Relaxed crystal structures

Cu2Te3 (C2/m), relaxed in rev-vdW-DF2:
{"group": "C2/m", "cell": {"a": 7.325, "b": 3.953, "c": 16.164, "beta": 97.18}, "sites": [["Cu", "4i", 0.0505, 0, 0.1616], ["Cu", "4i", 0.1408, 0, 0.4693], ["Te", "4i", 0.2297, 0, 0.7571], ["Te", "4i", 0.3158, 0, 0.0692], ["Te", "4i", 0.4224, 0, 0.3939]]}

Ta2Te3 (C2/m), relaxed in rev-vdW-DF2:
{"group": "C2/m", "cell": {"a": 20.514, "b": 3.486, "c": 12.191, "beta": 143.02}, "sites": [["Ta", "4i", 0.083, 0, 0.0208], ["Ta", "4i", 0.7261, 0, 0.0643], ["Te", "4i", 0.6037, 0, 0.237], ["Te", "4i", 0.3098, 0, 0.3352], ["Te", "4i", 0.9326, 0, 0.23]]}

Th2Te3 (I4/mmm), relaxed in rev-vdW-DF2:
{"group": "I4/mmm", "cell": {"a": 3.87, "c": 20.056}, "sites": [["Th", "4e", 0, 0, 0.3973], ["Te", "2a", 0, 0, 0], ["Te", "4e", 0, 0, 0.1851]]}

Pt2Te3 (R-3m), relaxed in rev-vdW-DF2:
{"group": "R-3m", "cell": {"a": 4.041, "c": 51.348}, "sites": [["Pt", "6c", 0, 0, 0.3474], ["Pt", "6c", 0, 0, 0.4487], ["Te", "6c", 0, 0, 0.0379], ["Te", "6c", 0, 0, 0.142], ["Te", "6c", 0, 0, 0.2452]]}

Hf2Te3 (P-4m2), relaxed in rev-vdW-DF2:
{"group": "P-4m2", "cell": {"a": 3.956, "c": 8.28}, "sites": [["Hf", "2g", 0, 0.5, 0.2579], ["Te", "1a", 0, 0, 0], ["Te", "2g", 0, 0.5, 0.6275]]}

Hf2Te3 (I-4m2), relaxed in rev-vdW-DF2:
{"group": "I-4m2", "cell": {"a": 3.74, "c": 21.37}, "sites": [["Hf", "4f", 0, 0.5, 0.1006], ["Te", "2a", 0, 0, 0], ["Te", "4f", 0, 0.5, 0.841]]}

W2Te3 (C2/m), relaxed in rev-vdW-DF2:
{"group": "C2/m", "cell": {"a": 19.414, "b": 3.379, "c": 11.779, "beta": 139.75}, "sites": [["W", "4i", 0.0824, 0, 0.0201], ["W", "4i", 0.7228, 0, 0.0567], ["Te", "4i", 0.5946, 0, 0.2274], ["Te", "4i", 0.3016, 0, 0.32], ["Te", "4i", 0.9298, 0, 0.2338]]}

Mo2Te3 (C2/m), relaxed in rev-vdW-DF2:
{"group": "C2/m", "cell": {"a": 19.639, "b": 3.339, "c": 11.907, "beta": 140.51}, "sites": [["Mo", "4i", 0.0832, 0, 0.0227], ["Mo", "4i", 0.7251, 0, 0.0635], ["Te", "4i", 0.5943, 0, 0.2259], ["Te", "4i", 0.3032, 0, 0.3237], ["Te", "4i", 0.9278, 0, 0.2283]]}

Mo2Te3 (P21/m), relaxed in rev-vdW-DF2:
{"group": "P2_1/m", "cell": {"a": 10.509, "b": 3.468, "c": 7.788, "beta": 114.51}, "sites": [["Mo", "2e", 0.9139, 0.25, 0.0345], ["Mo", "2e", 0.2987, 0.25, 0.9639], ["Te", "2e", 0.2031, 0.25, 0.2542], ["Te", "2e", 0.8371, 0.25, 0.3238], ["Te", "2e", 0.4931, 0.25, 0.7978]]}

Mo2Te3 (C2/m), relaxed in rev-vdW-DF2:
{"group": "C2/m", "cell": {"a": 15.011, "b": 3.413, "c": 9.601, "beta": 92.86}, "sites": [["Mo", "4i", 0.0613, 0, 0.898], ["Mo", "4i", 0.5197, 0, 0.6468], ["Te", "4i", 0.6821, 0, 0.7928], ["Te", "4i", 0.5931, 0, 0.1286], ["Te", "4i", 0.1114, 0, 0.4706]]}

Mo2Te3 (C2/m), relaxed in r2SCAN+rVV10:
{"group": "C2/m", "cell": {"a": 19.702, "b": 3.344, "c": 12.008, "beta": 140.57}, "sites": [["Mo", "4i", 0.0832, 0, 0.0237], ["Mo", "4i", 0.7256, 0, 0.0641], ["Te", "4i", 0.5929, 0, 0.2223], ["Te", "4i", 0.3022, 0, 0.3197], ["Te", "4i", 0.9259, 0, 0.2228]]}
